Relaxed structures from a DFT study of S on Co's site at the basal ⟨a⟩ edge dislocation in Co (P63/mmc)

They can include metastable forms and reference structures, such as a clean host or a free molecule. Learned potentials proposed many of the starting structures, and made any amorphous part.

The defect in the dipole's cell (Co743S, net moment 1232.8 μB), relaxed in RPBE with the first 494 atoms held:
744
Lattice="39.1538 0 0 0.0682 24.4975 2.1788 0 0 8.7151" pbc="T T T"
Co 9.427 5.296 0.511
Co 12.111 5.293 0.528
Co 4.012 5.225 0.642
Co 6.728 5.303 0.561
Co 14.832 5.261 0.603
Co 19.924 0.987 0.742
Co 38.115 0.956 0.746
Co 1.569 1.085 0.725
Co 17.309 1.12 0.718
Co 4.181 1.202 0.7
Co 14.694 1.227 0.691
Co 6.795 1.272 0.68
Co 9.428 1.291 0.673
Co 12.07 1.279 0.676
Co 27.77 4.785 0.712
Co 30.311 4.782 0.713
Co 32.853 4.818 0.712
Co 22.678 4.904 0.705
Co 35.397 4.888 0.71
Co 20.113 5.01 0.694
Co 37.952 4.985 0.704
Co 1.378 5.101 0.686
Co 17.511 5.135 0.667
Co 27.724 0.73 0.791
Co 30.327 0.726 0.792
Co 25.126 0.775 0.777
Co 32.924 0.762 0.779
Co 35.516 0.841 0.763
Co 22.529 0.862 0.76
Co 5.88 9.446 0.857
Co 10.704 9.447 0.927
Co 8.297 9.457 0.914
Co 13.114 9.45 0.887
Co 8.098 3.301 1.234
Co 10.758 3.294 1.22
Co 2.815 3.167 1.345
Co 16.056 3.208 1.316
Co 5.452 3.277 1.287
Co 13.414 3.287 1.257
Co 29.032 2.748 1.447
Co 23.881 2.838 1.432
Co 26.457 2.773 1.443
Co 31.605 2.765 1.446
Co 34.178 2.823 1.438
Co 21.295 2.939 1.408
Co 36.756 2.914 1.421
Co 0.197 3.033 1.391
Co 18.688 3.068 1.37
Co 34.058 6.886 1.416
Co 36.555 6.968 1.428
Co 39.034 7.077 1.449
Co 36.426 11.074 1.426
Co 36.335 15.195 1.408
Co 2.326 7.209 1.496
Co 16.668 7.256 1.538
Co 38.873 11.199 1.466
Co 2.159 11.333 1.507
Co 38.774 15.333 1.453
Co 2.073 15.455 1.482
Co 4.541 15.55 1.504
Co 7.018 15.61 1.521
Co 9.498 15.634 1.53
Co 11.977 15.621 1.527
Co 14.454 15.571 1.511
Co 4.726 7.351 1.606
Co 4.603 11.448 1.552
Co 7.053 11.51 1.598
Co 9.497 11.519 1.625
Co 11.937 11.513 1.614
Co 14.385 11.471 1.573
Co 7.105 7.394 1.748
Co 14.284 7.38 1.679
Co 9.499 7.357 1.81
Co 11.901 7.366 1.789
Co 8.084 5.301 2.708
Co 10.768 5.293 2.689
Co 13.466 5.29 2.739
Co 2.685 5.163 2.847
Co 16.184 5.202 2.819
Co 5.364 5.279 2.782
Co 34.017 8.931 2.846
Co 36.408 13.135 2.837
Co 36.248 17.255 2.838
Co 23.828 0.813 2.948
Co 21.228 0.921 2.93
Co 36.815 0.895 2.934
Co 0.264 1.021 2.915
Co 2.875 1.147 2.892
Co 18.617 1.054 2.909
Co 5.487 1.244 2.867
Co 16.001 1.18 2.883
Co 8.109 1.286 2.854
Co 10.75 1.288 2.852
Co 13.384 1.26 2.861
Co 29.041 4.779 2.891
Co 31.582 4.795 2.891
Co 34.124 4.849 2.89
Co 36.673 4.933 2.886
Co 0.084 5.042 2.875
Co 21.398 4.954 2.88
Co 18.818 5.07 2.862
Co 36.488 9.019 2.867
Co 38.945 9.135 2.894
Co 2.234 9.27 2.934
Co 38.848 13.268 2.879
Co 2.138 13.397 2.919
Co 38.682 17.392 2.898
Co 2 17.507 2.923
Co 4.494 17.596 2.936
Co 14.507 17.618 2.94
Co 6.996 17.656 2.944
Co 9.501 17.681 2.947
Co 12.005 17.668 2.946
Co 1.774 21.559 2.94
Co 17.234 21.588 2.938
Co 4.356 21.657 2.92
Co 6.929 21.723 2.91
Co 12.077 21.736 2.91
Co 14.652 21.68 2.919
Co 9.502 21.751 2.907
Co 26.424 0.747 2.964
Co 29.026 0.724 2.973
Co 31.626 0.739 2.966
Co 34.22 0.796 2.95
Co 16.754 9.315 2.956
Co 4.665 9.403 2.997
Co 14.325 9.43 3.032
Co 4.591 13.5 2.958
Co 14.402 13.522 2.971
Co 7.047 13.562 2.987
Co 9.499 13.581 2.998
Co 11.949 13.57 2.994
Co 35.703 21.3 3.024
Co 38.328 21.434 2.974
Co 9.501 9.449 3.107
Co 7.091 9.462 3.068
Co 11.908 9.45 3.091
Co 6.774 3.299 3.437
Co 9.428 3.297 3.399
Co 12.088 3.293 3.412
Co 1.503 3.099 3.549
Co 17.375 3.14 3.523
Co 4.133 3.23 3.496
Co 14.736 3.26 3.465
Co 25.169 2.801 3.617
Co 27.744 2.755 3.625
Co 30.319 2.752 3.626
Co 32.892 2.789 3.622
Co 22.59 2.884 3.6
Co 35.466 2.864 3.609
Co 19.995 3.001 3.57
Co 38.051 2.971 3.586
Co 32.807 6.855 3.591
Co 35.308 6.923 3.6
Co 37.798 7.02 3.615
Co 1.109 7.141 3.646
Co 35.2 11.022 3.585
Co 37.65 11.134 3.625
Co 37.553 15.265 3.612
Co 0.845 15.397 3.647
Co 3.142 19.59 3.646
Co 15.861 19.616 3.647
Co 5.689 19.667 3.643
Co 8.231 19.712 3.642
Co 10.772 19.718 3.642
Co 13.314 19.685 3.644
Co 36.955 23.383 3.635
Co 0.411 23.512 3.613
Co 18.601 23.545 3.607
Co 3.012 23.633 3.595
Co 5.606 23.722 3.579
Co 13.402 23.739 3.573
Co 15.998 23.662 3.589
Co 8.2 23.768 3.565
Co 10.802 23.773 3.561
Co 17.873 7.18 3.671
Co 3.531 7.281 3.721
Co 0.939 11.266 3.665
Co 3.38 11.396 3.708
Co 15.61 11.429 3.727
Co 3.305 15.506 3.672
Co 5.779 15.585 3.692
Co 8.258 15.627 3.706
Co 10.738 15.632 3.709
Co 13.216 15.601 3.699
Co 34.491 19.244 3.732
Co 37.147 19.369 3.677
Co 0.583 19.487 3.654
Co 31.726 23.219 3.678
Co 34.343 23.275 3.661
Co 15.473 7.331 3.782
Co 5.828 11.487 3.755
Co 8.277 11.519 3.794
Co 10.717 11.517 3.803
Co 13.16 11.499 3.775
Co 5.916 7.396 3.861
Co 13.095 7.382 3.925
Co 8.299 7.373 3.97
Co 10.701 7.354 3.988
Co 6.728 5.302 4.919
Co 9.427 5.296 4.868
Co 12.111 5.294 4.886
Co 14.694 1.227 5.049
Co 6.795 1.272 5.037
Co 9.428 1.291 5.031
Co 12.07 1.279 5.034
Co 1.378 5.101 5.043
Co 17.511 5.135 5.024
Co 4.011 5.226 4.999
Co 14.831 5.261 4.96
Co 35.254 8.971 5.035
Co 37.628 13.2 5.037
Co 27.724 0.73 5.149
Co 25.126 0.775 5.135
Co 32.924 0.762 5.137
Co 35.516 0.841 5.121
Co 22.529 0.862 5.118
Co 19.924 0.987 5.099
Co 38.115 0.956 5.104
Co 1.569 1.085 5.083
Co 17.309 1.12 5.075
Co 4.181 1.202 5.058
Co 27.77 4.785 5.07
Co 30.311 4.782 5.07
Co 32.853 4.818 5.07
Co 22.678 4.904 5.063
Co 35.397 4.888 5.068
Co 20.113 5.01 5.052
Co 37.952 4.985 5.061
Co 37.719 9.074 5.058
Co 1.014 9.201 5.09
Co 3.45 9.34 5.14
Co 0.915 13.334 5.078
Co 3.363 13.453 5.117
Co 37.459 17.326 5.054
Co 0.76 17.452 5.092
Co 3.245 17.555 5.109
Co 5.744 17.63 5.119
Co 13.257 17.647 5.123
Co 15.755 17.58 5.113
Co 8.248 17.673 5.125
Co 10.753 17.679 5.126
Co 0.477 21.499 5.134
Co 3.067 21.612 5.108
Co 15.941 21.639 5.106
Co 5.642 21.695 5.093
Co 8.215 21.742 5.087
Co 10.789 21.749 5.087
Co 13.364 21.713 5.092
Co 30.327 0.726 5.15
Co 5.88 9.446 5.214
Co 15.539 9.382 5.171
Co 13.114 9.45 5.245
Co 5.819 13.536 5.153
Co 8.274 13.576 5.174
Co 10.724 13.579 5.176
Co 13.175 13.552 5.164
Co 34.384 21.243 5.232
Co 37.018 21.367 5.176
Co 10.704 9.447 5.285
Co 8.297 9.457 5.272
Co 5.452 3.278 5.645
Co 8.099 3.301 5.591
Co 10.759 3.294 5.577
Co 13.414 3.287 5.615
Co 0.197 3.033 5.748
Co 18.688 3.068 5.727
Co 2.815 3.167 5.703
Co 16.056 3.208 5.674
Co 6.902 23.75 5.75
Co 9.5 23.775 5.739
Co 12.103 23.761 5.744
Co 29.031 2.748 5.805
Co 23.881 2.838 5.789
Co 26.457 2.773 5.801
Co 31.605 2.765 5.803
Co 34.178 2.823 5.795
Co 21.295 2.939 5.766
Co 36.756 2.914 5.778
Co 34.058 6.886 5.774
Co 36.555 6.968 5.786
Co 39.034 7.077 5.806
Co 36.426 11.074 5.784
Co 38.873 11.199 5.823
Co 36.335 15.195 5.766
Co 38.774 15.333 5.81
Co 2.073 15.455 5.839
Co 38.447 19.429 5.842
Co 1.865 19.542 5.828
Co 4.416 19.633 5.823
Co 6.96 19.694 5.821
Co 9.501 19.72 5.82
Co 12.043 19.706 5.822
Co 14.587 19.655 5.824
Co 33.036 23.24 5.85
Co 35.649 23.324 5.827
Co 38.261 23.447 5.803
Co 19.906 23.478 5.797
Co 1.712 23.575 5.783
Co 17.298 23.608 5.777
Co 4.309 23.683 5.766
Co 14.7 23.706 5.76
Co 2.326 7.209 5.854
Co 16.668 7.256 5.895
Co 2.159 11.333 5.865
Co 4.603 11.448 5.91
Co 14.385 11.471 5.93
Co 4.541 15.55 5.861
Co 7.018 15.61 5.879
Co 9.498 15.634 5.888
Co 11.977 15.621 5.884
Co 14.454 15.571 5.869
Co 35.831 19.305 5.878
Co 4.726 7.352 5.964
Co 14.284 7.38 6.036
Co 7.053 11.51 5.956
Co 9.497 11.519 5.982
Co 11.937 11.513 5.972
Co 7.105 7.393 6.106
Co 11.901 7.366 6.147
Co 9.498 7.357 6.167
Co 10.768 5.293 7.047
Co 5.364 5.28 7.14
Co 8.084 5.301 7.065
Co 13.467 5.29 7.097
Co 2.875 1.147 7.249
Co 5.487 1.244 7.225
Co 16.001 1.18 7.24
Co 8.109 1.286 7.211
Co 10.75 1.288 7.21
Co 13.385 1.26 7.218
Co 29.041 4.779 7.249
Co 31.582 4.795 7.249
Co 34.124 4.849 7.248
Co 36.673 4.933 7.244
Co 0.084 5.042 7.233
Co 21.398 4.954 7.237
Co 18.818 5.07 7.22
Co 2.685 5.163 7.205
Co 16.184 5.202 7.176
Co 34.017 8.931 7.204
Co 36.488 9.019 7.225
Co 36.408 13.135 7.194
Co 38.848 13.268 7.237
Co 36.248 17.255 7.195
Co 26.424 0.747 7.322
Co 29.026 0.724 7.33
Co 31.626 0.739 7.323
Co 23.828 0.813 7.305
Co 34.22 0.796 7.308
Co 21.228 0.921 7.288
Co 36.815 0.895 7.292
Co 0.264 1.021 7.273
Co 18.617 1.054 7.266
Co 38.945 9.135 7.252
Co 2.234 9.27 7.291
Co 16.754 9.314 7.314
Co 2.138 13.397 7.276
Co 4.591 13.5 7.315
Co 14.402 13.522 7.328
Co 7.047 13.562 7.345
Co 38.682 17.392 7.256
Co 2 17.507 7.28
Co 4.494 17.596 7.293
Co 14.507 17.618 7.297
Co 6.996 17.656 7.302
Co 9.501 17.681 7.305
Co 12.005 17.668 7.304
Co 38.328 21.434 7.332
Co 1.774 21.558 7.298
Co 17.234 21.588 7.296
Co 4.356 21.658 7.278
Co 6.929 21.723 7.268
Co 12.077 21.736 7.267
Co 14.652 21.68 7.276
Co 9.502 21.751 7.265
Co 4.665 9.403 7.354
Co 14.325 9.43 7.389
Co 7.091 9.461 7.426
Co 11.908 9.45 7.449
Co 9.499 13.581 7.356
Co 11.949 13.57 7.351
Co 35.703 21.3 7.382
Co 9.501 9.449 7.464
Co 6.773 3.299 7.794
Co 9.428 3.296 7.756
Co 12.088 3.293 7.769
Co 14.736 3.26 7.823
Co 19.995 3.001 7.927
Co 38.051 2.971 7.944
Co 1.503 3.099 7.906
Co 17.375 3.14 7.881
Co 4.133 3.23 7.853
Co 32.807 6.855 7.948
Co 35.2 11.022 7.943
Co 5.605 23.722 7.937
Co 13.402 23.739 7.93
Co 15.998 23.662 7.947
Co 8.2 23.768 7.922
Co 10.802 23.773 7.919
Co 25.169 2.801 7.975
Co 27.744 2.755 7.982
Co 30.319 2.752 7.983
Co 32.892 2.789 7.979
Co 22.59 2.884 7.958
Co 35.466 2.864 7.967
Co 35.308 6.923 7.958
Co 37.798 7.02 7.973
Co 1.109 7.141 8.003
Co 17.873 7.18 8.028
Co 37.65 11.134 7.982
Co 0.939 11.266 8.022
Co 37.553 15.265 7.969
Co 0.845 15.397 8.005
Co 3.305 15.506 8.03
Co 5.779 15.585 8.049
Co 37.147 19.368 8.035
Co 0.583 19.487 8.012
Co 3.142 19.59 8.003
Co 15.861 19.616 8.005
Co 5.689 19.667 8
Co 8.231 19.712 7.999
Co 10.772 19.718 8
Co 13.314 19.685 8.001
Co 31.726 23.219 8.035
Co 34.343 23.275 8.018
Co 36.955 23.383 7.993
Co 0.411 23.512 7.971
Co 18.601 23.545 7.965
Co 3.012 23.633 7.953
Co 3.531 7.281 8.078
Co 15.473 7.33 8.139
Co 3.38 11.396 8.066
Co 15.61 11.429 8.085
Co 5.828 11.487 8.112
Co 13.16 11.5 8.132
Co 8.258 15.627 8.063
Co 10.738 15.632 8.067
Co 13.216 15.601 8.056
Co 34.491 19.245 8.09
Co 5.916 7.397 8.218
Co 8.276 11.519 8.152
Co 10.717 11.517 8.16
Co 8.298 7.372 8.327
Co 10.701 7.354 8.346
Co 13.095 7.382 8.282
Co 35.254 8.971 9.392
Co 37.719 9.074 9.416
Co 1.014 9.201 9.448
Co 37.628 13.2 9.395
Co 0.915 13.334 9.435
Co 37.459 17.326 9.411
Co 0.76 17.452 9.449
Co 5.642 21.695 9.45
Co 8.215 21.742 9.444
Co 10.789 21.749 9.444
Co 13.364 21.713 9.449
Co 3.45 9.34 9.498
Co 15.539 9.382 9.529
Co 3.363 13.453 9.475
Co 5.819 13.536 9.511
Co 8.274 13.576 9.531
Co 10.724 13.579 9.534
Co 13.175 13.551 9.521
Co 3.245 17.555 9.466
Co 5.744 17.63 9.477
Co 13.257 17.647 9.48
Co 15.755 17.58 9.471
Co 8.248 17.673 9.482
Co 10.753 17.679 9.484
Co 37.018 21.367 9.533
Co 0.477 21.499 9.492
Co 3.066 21.612 9.465
Co 15.941 21.639 9.463
Co 34.384 21.243 9.589
Co 1.712 23.575 10.14
Co 17.298 23.608 10.134
Co 4.309 23.683 10.124
Co 6.902 23.75 10.108
Co 14.7 23.706 10.117
Co 9.5 23.776 10.097
Co 12.103 23.761 10.102
Co 35.831 19.305 10.236
Co 38.447 19.429 10.2
Co 1.865 19.542 10.185
Co 4.416 19.632 10.18
Co 6.96 19.694 10.178
Co 9.501 19.72 10.178
Co 12.043 19.706 10.179
Co 14.587 19.655 10.181
Co 33.036 23.24 10.207
Co 35.649 23.324 10.184
Co 38.261 23.447 10.16
Co 19.906 23.478 10.154
Co 25.227 4.825 0.711
Co 26.547 6.837 1.409
Co 29.051 6.817 1.407
Co 31.555 6.835 1.409
Co 24.045 6.894 1.417
Co 21.554 6.987 1.433
Co 26.619 10.928 1.361
Co 29.068 10.921 1.358
Co 31.518 10.931 1.363
Co 24.159 10.987 1.393
Co 33.972 10.982 1.388
Co 21.709 11.102 1.44
Co 24.274 15.113 1.357
Co 21.825 15.216 1.425
Co 19.09 7.11 1.463
Co 19.267 11.235 1.481
Co 16.83 11.372 1.526
Co 19.385 15.363 1.466
Co 16.926 15.484 1.492
Co 29.074 17.138 2.529
Co 26.693 17.207 2.519
Co 31.474 17.115 2.577
Co 26.638 12.934 2.738
Co 29.063 12.992 2.73
Co 31.508 12.987 2.746
Co 33.854 17.119 2.71
Co 24.301 17.263 2.681
Co 24.102 8.935 2.85
Co 26.581 8.878 2.831
Co 29.061 8.862 2.823
Co 31.539 8.881 2.83
Co 24.167 12.989 2.792
Co 33.96 13.032 2.79
Co 21.911 17.272 2.841
Co 26.499 4.8 2.891
Co 23.953 4.86 2.888
Co 21.635 9.036 2.873
Co 19.188 9.17 2.906
Co 21.744 13.171 2.855
Co 19.302 13.303 2.894
Co 16.856 13.431 2.934
Co 19.477 17.419 2.904
Co 17.002 17.533 2.928
Co 22.457 21.33 3.016
Co 19.833 21.464 2.971
Co 25.107 21.234 3.077
Co 27.754 21.206 3.123
Co 30.417 21.201 3.122
Co 33.066 21.208 3.08
Co 30.233 15.05 3.422
Co 27.791 15.073 3.411
Co 27.844 10.915 3.537
Co 30.289 10.923 3.534
Co 32.675 15.044 3.477
Co 27.799 6.822 3.587
Co 30.304 6.82 3.587
Co 22.797 6.937 3.603
Co 25.295 6.859 3.592
Co 20.317 7.044 3.624
Co 25.387 10.939 3.558
Co 22.93 11.028 3.595
Co 32.744 10.951 3.551
Co 20.489 11.166 3.637
S 25.447 14.784 3.569
Co 35.114 15.126 3.553
Co 23.097 15.179 3.568
Co 20.636 15.291 3.622
Co 21.212 23.413 3.63
Co 18.05 11.306 3.681
Co 18.163 15.427 3.657
Co 15.694 15.532 3.68
Co 23.655 19.305 3.733
Co 21.011 19.396 3.673
Co 18.421 19.516 3.655
Co 26.452 23.229 3.675
Co 29.09 23.21 3.679
Co 23.828 23.293 3.657
Co 26.378 19.203 3.814
Co 29.081 19.205 3.834
Co 31.771 19.196 3.806
Co 30.276 17.139 4.719
Co 27.867 17.157 4.715
Co 25.468 17.037 4.758
Co 32.665 17.101 4.813
Co 27.856 12.973 4.918
Co 30.29 12.98 4.91
Co 32.735 13.001 4.945
Co 25.341 8.9 5.021
Co 27.82 8.867 5.004
Co 30.3 8.868 5.003
Co 32.779 8.902 5.016
Co 22.867 8.982 5.04
Co 25.398 12.941 4.988
Co 22.943 13.082 5.008
Co 35.186 13.077 4.992
Co 23.101 17.23 4.965
Co 35.047 17.181 4.961
Co 25.227 4.826 5.068
Co 20.41 9.1 5.066
Co 17.969 9.241 5.107
Co 20.514 13.229 5.052
Co 18.077 13.369 5.092
Co 15.629 13.481 5.132
Co 20.694 17.355 5.057
Co 18.24 17.482 5.097
Co 18.531 21.529 5.131
Co 23.788 21.262 5.238
Co 21.144 21.395 5.171
Co 26.426 21.204 5.285
Co 29.089 21.206 5.304
Co 31.745 21.199 5.283
Co 26.659 15.034 5.641
Co 31.471 15.041 5.621
Co 29.059 15.056 5.582
Co 26.617 10.924 5.73
Co 29.066 10.915 5.713
Co 31.517 10.93 5.719
Co 33.972 10.981 5.745
Co 33.898 15.073 5.693
Co 26.547 6.837 5.768
Co 29.051 6.817 5.765
Co 31.555 6.834 5.767
Co 24.045 6.895 5.776
Co 21.554 6.987 5.791
Co 19.09 7.11 5.821
Co 24.154 10.979 5.76
Co 21.707 11.092 5.797
Co 19.267 11.233 5.838
Co 24.204 15.059 5.758
Co 21.812 15.226 5.778
Co 19.379 15.364 5.819
Co 16.925 15.484 5.848
Co 19.71 19.459 5.842
Co 17.138 19.57 5.829
Co 22.522 23.345 5.821
Co 25.141 23.254 5.844
Co 16.83 11.372 5.883
Co 25.043 19.159 5.92
Co 33.132 19.204 5.95
Co 22.32 19.338 5.879
Co 27.768 23.213 5.855
Co 30.41 23.211 5.858
Co 27.755 19.213 6.006
Co 30.426 19.202 6.005
Co 26.663 17.137 6.907
Co 29.073 17.148 6.882
Co 31.473 17.117 6.933
Co 26.63 12.977 7.116
Co 29.07 12.982 7.084
Co 31.511 12.984 7.102
Co 33.962 13.032 7.147
Co 24.291 17.119 7.058
Co 33.855 17.121 7.066
Co 26.499 4.8 7.248
Co 23.953 4.86 7.245
Co 24.102 8.936 7.212
Co 26.58 8.879 7.192
Co 29.06 8.863 7.181
Co 31.539 8.88 7.187
Co 21.637 9.038 7.231
Co 24.175 13.024 7.169
Co 21.735 13.158 7.207
Co 21.904 17.282 7.197
Co 19.188 9.169 7.264
Co 19.298 13.301 7.251
Co 16.855 13.43 7.292
Co 19.473 17.421 7.261
Co 17.001 17.534 7.286
Co 19.835 21.464 7.329
Co 25.104 21.212 7.428
Co 33.066 21.208 7.437
Co 22.461 21.325 7.381
Co 27.762 21.211 7.479
Co 30.42 21.203 7.477
Co 30.267 15.048 7.779
Co 32.684 15.043 7.834
Co 25.457 15.05 7.84
Co 27.857 15.053 7.77
Co 27.799 6.821 7.944
Co 30.304 6.821 7.945
Co 25.295 6.86 7.949
Co 27.844 10.917 7.895
Co 30.291 10.921 7.893
Co 25.388 10.95 7.918
Co 32.744 10.951 7.909
Co 23.041 15.135 7.939
Co 35.116 15.127 7.911
Co 22.797 6.936 7.961
Co 20.317 7.045 7.982
Co 22.929 11.034 7.958
Co 20.486 11.164 7.996
Co 18.049 11.305 8.04
Co 20.604 15.293 7.982
Co 18.156 15.428 8.016
Co 15.692 15.532 8.038
Co 21.012 19.394 8.035
Co 18.421 19.516 8.013
Co 26.448 23.228 8.029
Co 29.09 23.211 8.037
Co 23.834 23.291 8.011
Co 21.215 23.41 7.987
Co 26.407 19.214 8.149
Co 23.675 19.257 8.073
Co 29.091 19.209 8.196
Co 31.771 19.196 8.164
Co 25.485 17.132 9.145
Co 27.88 17.149 9.052
Co 30.28 17.138 9.078
Co 32.667 17.1 9.17
Co 25.405 13.003 9.305
Co 27.853 12.98 9.267
Co 30.29 12.98 9.268
Co 32.736 13.001 9.303
Co 23.104 17.189 9.308
Co 35.047 17.182 9.319
Co 25.341 8.903 9.378
Co 27.822 8.867 9.362
Co 30.299 8.87 9.361
Co 32.778 8.902 9.373
Co 22.867 8.983 9.399
Co 20.411 9.104 9.425
Co 22.961 13.1 9.366
Co 35.186 13.077 9.35
Co 20.52 13.229 9.409
Co 20.697 17.353 9.416
Co 17.97 9.241 9.464
Co 18.079 13.37 9.451
Co 15.63 13.481 9.49
Co 18.242 17.48 9.456
Co 21.145 21.393 9.532
Co 18.531 21.529 9.489
Co 26.436 21.225 9.633
Co 31.745 21.197 9.641
Co 23.778 21.267 9.581
Co 29.095 21.212 9.665
Co 26.683 15.065 9.936
Co 31.476 15.04 9.985
Co 29.074 15.054 9.951
Co 33.9 15.073 10.052
Co 22.331 19.321 10.226
Co 19.712 19.457 10.2
Co 17.138 19.569 10.187
Co 27.771 23.218 10.215
Co 30.413 23.212 10.216
Co 22.522 23.35 10.177
Co 25.138 23.257 10.203
Co 33.132 19.203 10.308
Co 25.053 19.261 10.276
Co 27.747 19.219 10.356
Co 30.426 19.2 10.367
